Relaxed structures: Ccce AuSn4(010) on P4/mmm Sr2Nb5O9(001)

2 cells of AuSn4(010) on 5 of Sr2Nb5O9(001), with [10-1] along [120]; the film is strained by +0.5% and +0.2% in the plane and −0.2% along its normal. The learned potential PET-MAD placed the film on the substrate, for up to three pairs of terminations. DFT then relaxed up to 6 Å on each side of the interface, with the rest of the substrate held and the rest of the film rigid, and the same atoms of each slab alone.

The interface (8 Au, 25 Nb, 45 O, 32 Sn and 10 Sr atoms), relaxed in r2SCAN+rVV10:
120
Lattice="4.14 8.28 0 -8.28 4.14 0 0 0 35.84" pbc="T T F"
O -4.139 2.073 6.731
O 0.001 2.073 6.731
O -6.215 4.143 6.728
O -2.075 4.143 6.728
O 2.065 4.142 6.728
O -4.139 6.213 6.731
O 0.001 6.213 6.731
O -2.075 8.283 6.728
O 2.065 8.283 6.728
O -4.139 10.353 6.731
Nb -2.065 2.077 6.849
Nb -6.205 6.217 6.849
Nb -2.065 6.217 6.849
Nb 2.075 6.217 6.849
Nb -2.065 10.357 6.849
Nb -4.139 2.069 8.788
Nb 0.001 2.069 8.788
Nb -6.207 4.134 8.789
Nb -2.068 4.134 8.789
Nb -4.139 6.209 8.788
Nb 0.001 6.209 8.788
Nb -6.207 8.274 8.789
Nb -2.067 8.274 8.789
Nb 2.073 8.274 8.789
Nb -4.139 10.349 8.788
O -8.279 4.139 8.912
O -4.139 4.139 8.912
O 0.001 4.139 8.912
O -4.139 8.279 8.912
O 0.001 8.279 8.912
Nb -2.068 2.071 10.829
Nb -6.208 6.21 10.829
Nb -2.068 6.21 10.829
Nb 2.072 6.21 10.829
Nb -2.068 10.351 10.829
O -4.14 2.07 10.978
O 0 2.07 10.978
O -6.21 4.14 10.978
O -2.07 4.14 10.978
O 2.07 4.14 10.978
O -4.14 6.21 10.978
O 0 6.21 10.978
O -2.07 8.28 10.978
O 2.07 8.28 10.978
O -4.14 10.35 10.978
Sr -4.137 4.13 12.756
Sr 0.052 4.125 12.807
Sr -8.252 4.16 12.789
Sr -4.12 8.259 12.778
O -2.062 2.17 12.867
O -2.242 6.102 12.906
O 2.207 6.136 12.891
Sr 0.032 8.284 12.856
O -2.153 10.484 12.896
O -6.137 6.179 12.954
O 0.008 6.167 14.568
O -2.097 8.296 14.581
O -4.104 2.115 14.663
O -0.009 2.081 14.721
O 2.129 8.269 14.662
Nb -2.02 2.081 14.824
Nb -2.008 6.197 14.865
Nb 2.136 6.212 14.86
O -6.115 8.284 14.883
Nb -2.038 10.352 14.857
O -6.175 4.132 15.002
Nb -6.142 6.217 14.961
O -2.013 4.144 15.051
O -4.118 6.175 15.11
O -4.103 10.376 15.072
Sr -0.068 0.204 16.73
O -2.163 1.791 16.693
Sr -4.102 3.849 16.727
Sr 0.177 4.261 16.742
O 1.696 6.306 16.684
O -1.803 6.615 16.688
O -1.718 10.079 16.704
O -6.614 6.275 16.771
Sr -3.752 8.279 16.765
Sr 0.109 8.273 16.793
Au -1.967 4.181 19.368
Au -4.047 10.407 19.379
Sn -3.132 1.865 19.948
Sn -0.819 6.506 19.948
Sn -6.907 4.393 19.983
Sn -4.24 5.459 19.977
Sn 1.912 7.415 19.995
Sn -5.32 8.128 19.96
Sn -1.728 9.244 20.004
Sn 0.296 2.92 20.051
Sn -0.621 3.52 22.794
Sn -6.778 4.907 22.841
Sn -3.317 4.871 22.766
Sn 2.892 6.941 22.78
Sn -0.571 6.981 22.818
Sn -5.431 7.619 22.829
Sn -2.678 9.721 22.791
Sn 0.774 9.683 22.821
Au -0.931 1.084 24.306
Au -5.073 3.156 24.314
Au 1.137 5.226 24.314
Au -3.001 7.294 24.306
Sn -2.646 2.838 25.815
Sn -1.281 5.564 25.825
Sn -4.716 9.048 25.815
Sn -3.351 11.774 25.825
Sn 0.807 2.804 25.864
Sn -4.746 5.586 25.853
Sn 1.464 7.656 25.853
Sn -1.263 9.014 25.864
Sn -2.863 2.379 28.697
Sn -0.155 3.282 28.667
Sn -7.279 3.917 28.72
Sn -3.778 5.09 28.651
Sn -1.069 5.987 28.72
Sn 2.432 7.16 28.651
Sn -4.933 8.589 28.697
Sn -2.225 9.492 28.667
Au -6.106 6.255 29.083
Au 0.104 8.325 29.083

The strained slab of Ccce AuSn4(010) alone (8 Au and 32 Sn atoms), relaxed in r2SCAN+rVV10:
40
Lattice="4.14 8.28 0 -8.28 4.14 0 0 0 23.04" pbc="T T F"
Au -1.958 4.176 6.721
Au -4.028 10.386 6.722
Sn -3.131 1.832 7.078
Sn -6.995 4.449 7.077
Sn -0.785 6.519 7.077
Sn -5.201 8.043 7.078
Sn 0.371 3.01 7.194
Sn -4.287 5.341 7.19
Sn 1.923 7.412 7.191
Sn -1.699 9.22 7.194
Sn -0.593 3.5 10.027
Sn -6.769 4.899 10.008
Sn -3.315 4.859 10.024
Sn 2.895 6.928 10.024
Sn -0.559 6.969 10.008
Sn -5.422 7.598 10.011
Sn -2.663 9.71 10.027
Sn 0.788 9.668 10.011
Au -0.92 1.072 11.523
Au -5.061 3.144 11.53
Au 1.149 5.214 11.53
Au -2.99 7.282 11.523
Sn -2.635 2.826 13.031
Sn -1.269 5.552 13.041
Sn -4.705 9.036 13.031
Sn -3.339 11.762 13.041
Sn 0.818 2.793 13.08
Sn -4.734 5.574 13.069
Sn 1.476 7.644 13.069
Sn -1.252 9.003 13.08
Sn -2.851 2.367 15.913
Sn -0.144 3.27 15.884
Sn -7.268 3.905 15.936
Sn -3.766 5.078 15.867
Sn -1.058 5.975 15.936
Sn 2.444 7.148 15.867
Sn -4.921 8.577 15.913
Sn -2.214 9.48 15.884
Au -6.094 6.243 16.299
Au 0.116 8.313 16.299

The interface (8 Au, 25 Nb, 45 O, 32 Sn and 10 Sr atoms), relaxed in r2SCAN+rVV10:
120
Lattice="4.14 8.28 0 -8.28 4.14 0 0 0 35.84" pbc="T T F"
O -2.095 2.054 6.751
O -6.235 6.194 6.751
O -2.095 6.194 6.751
O 2.045 6.194 6.751
O -2.095 10.334 6.751
Sr -8.263 4.144 7.088
Sr -4.123 4.144 7.088
Sr 0.017 4.144 7.088
Sr -4.123 8.284 7.088
Sr 0.017 8.284 7.088
O -4.143 2.071 8.698
Nb -2.069 2.069 8.7
O -0.003 2.071 8.698
O -6.205 4.136 8.698
O -2.065 4.136 8.698
Nb -6.209 6.209 8.7
O -4.143 6.211 8.698
Nb -2.069 6.209 8.7
O -0.003 6.211 8.698
Nb 2.071 6.209 8.7
O -6.205 8.276 8.698
O -2.065 8.276 8.698
O 2.075 8.276 8.698
Nb -2.069 10.349 8.7
O -4.143 10.351 8.698
O -2.079 2.063 10.654
O -6.219 6.204 10.654
O -2.079 6.204 10.654
O 2.061 6.204 10.654
O -2.079 10.344 10.654
Sr -8.275 4.143 10.883
Sr -4.135 4.143 10.883
Sr 0.005 4.143 10.883
Sr -4.135 8.284 10.883
Sr 0.005 8.284 10.883
O -0.002 2.07 12.585
O -6.21 4.138 12.585
O -2.071 4.138 12.582
O 2.069 4.138 12.59
O -4.143 6.209 12.582
O -0.002 6.21 12.582
O -2.071 8.279 12.583
O 2.069 8.279 12.585
O -4.143 10.35 12.585
O -0.002 10.35 12.592
Nb -2.074 2.068 12.753
Nb -6.213 6.209 12.752
Nb -2.072 6.208 12.754
Nb 2.068 6.208 12.752
Nb -2.071 10.348 12.752
O -4.142 4.139 14.68
O -0.001 4.138 14.678
O -4.141 8.28 14.678
O -0.001 8.279 14.68
O 4.139 8.279 14.682
Nb -0.001 2.068 14.763
Nb -6.213 4.138 14.763
Nb -2.072 4.138 14.759
Nb 2.069 4.14 14.768
Nb -4.141 6.211 14.757
Nb 0 6.207 14.756
Nb -2.07 8.282 14.758
Nb 2.07 8.282 14.763
Nb -0.001 10.349 14.772
Nb -4.14 10.351 14.764
O -4.141 2.069 16.813
Nb -2.073 2.065 16.804
O -0.011 2.074 16.797
O -6.205 4.149 16.797
O -2.07 4.14 16.796
O 2.07 4.139 16.808
Nb -6.213 6.212 16.797
O -4.141 6.209 16.797
Nb -2.072 6.209 16.781
O -0.001 6.211 16.795
Nb 2.069 6.205 16.797
O -2.072 8.278 16.795
O 2.064 8.269 16.797
O -4.13 10.345 16.797
Nb -2.069 10.353 16.805
Au -8.268 4.152 19.45
Au -2.06 6.218 19.594
Sn -3.315 3.916 19.834
Sn 2.903 5.988 19.789
Sn -7.019 6.455 19.793
Sn -0.804 8.521 19.835
Sn -2.287 1.25 19.871
Sn 0.239 4.966 19.917
Sn -4.356 7.476 19.914
Sn -1.832 11.187 19.874
Sn -1.346 0.706 22.715
Sn -6.905 3.455 22.718
Sn -0.701 5.542 22.743
Sn 2.731 5.513 22.71
Sn -6.849 6.932 22.712
Sn -3.412 6.904 22.74
Sn -0.669 9.019 22.748
Sn -3.448 3.426 22.75
Au -1.022 3.116 24.234
Au -5.164 5.188 24.241
Au 1.046 7.258 24.241
Au -3.092 9.326 24.234
Sn -2.737 4.87 25.742
Sn -4.807 11.08 25.742
Sn -2.767 1.408 25.78
Sn -5.494 2.767 25.791
Sn 0.716 4.837 25.791
Sn -7.581 5.526 25.752
Sn -4.837 7.618 25.78
Sn -1.371 7.596 25.752
Sn -1.799 0.912 28.578
Sn -6.456 3.244 28.595
Sn -2.954 4.411 28.624
Sn -0.246 5.314 28.595
Sn -7.37 5.949 28.647
Sn -3.869 7.122 28.578
Sn -1.16 8.019 28.647
Sn -5.024 10.621 28.624
Au -4.127 2.077 29.01
Au -6.196 8.287 29.01
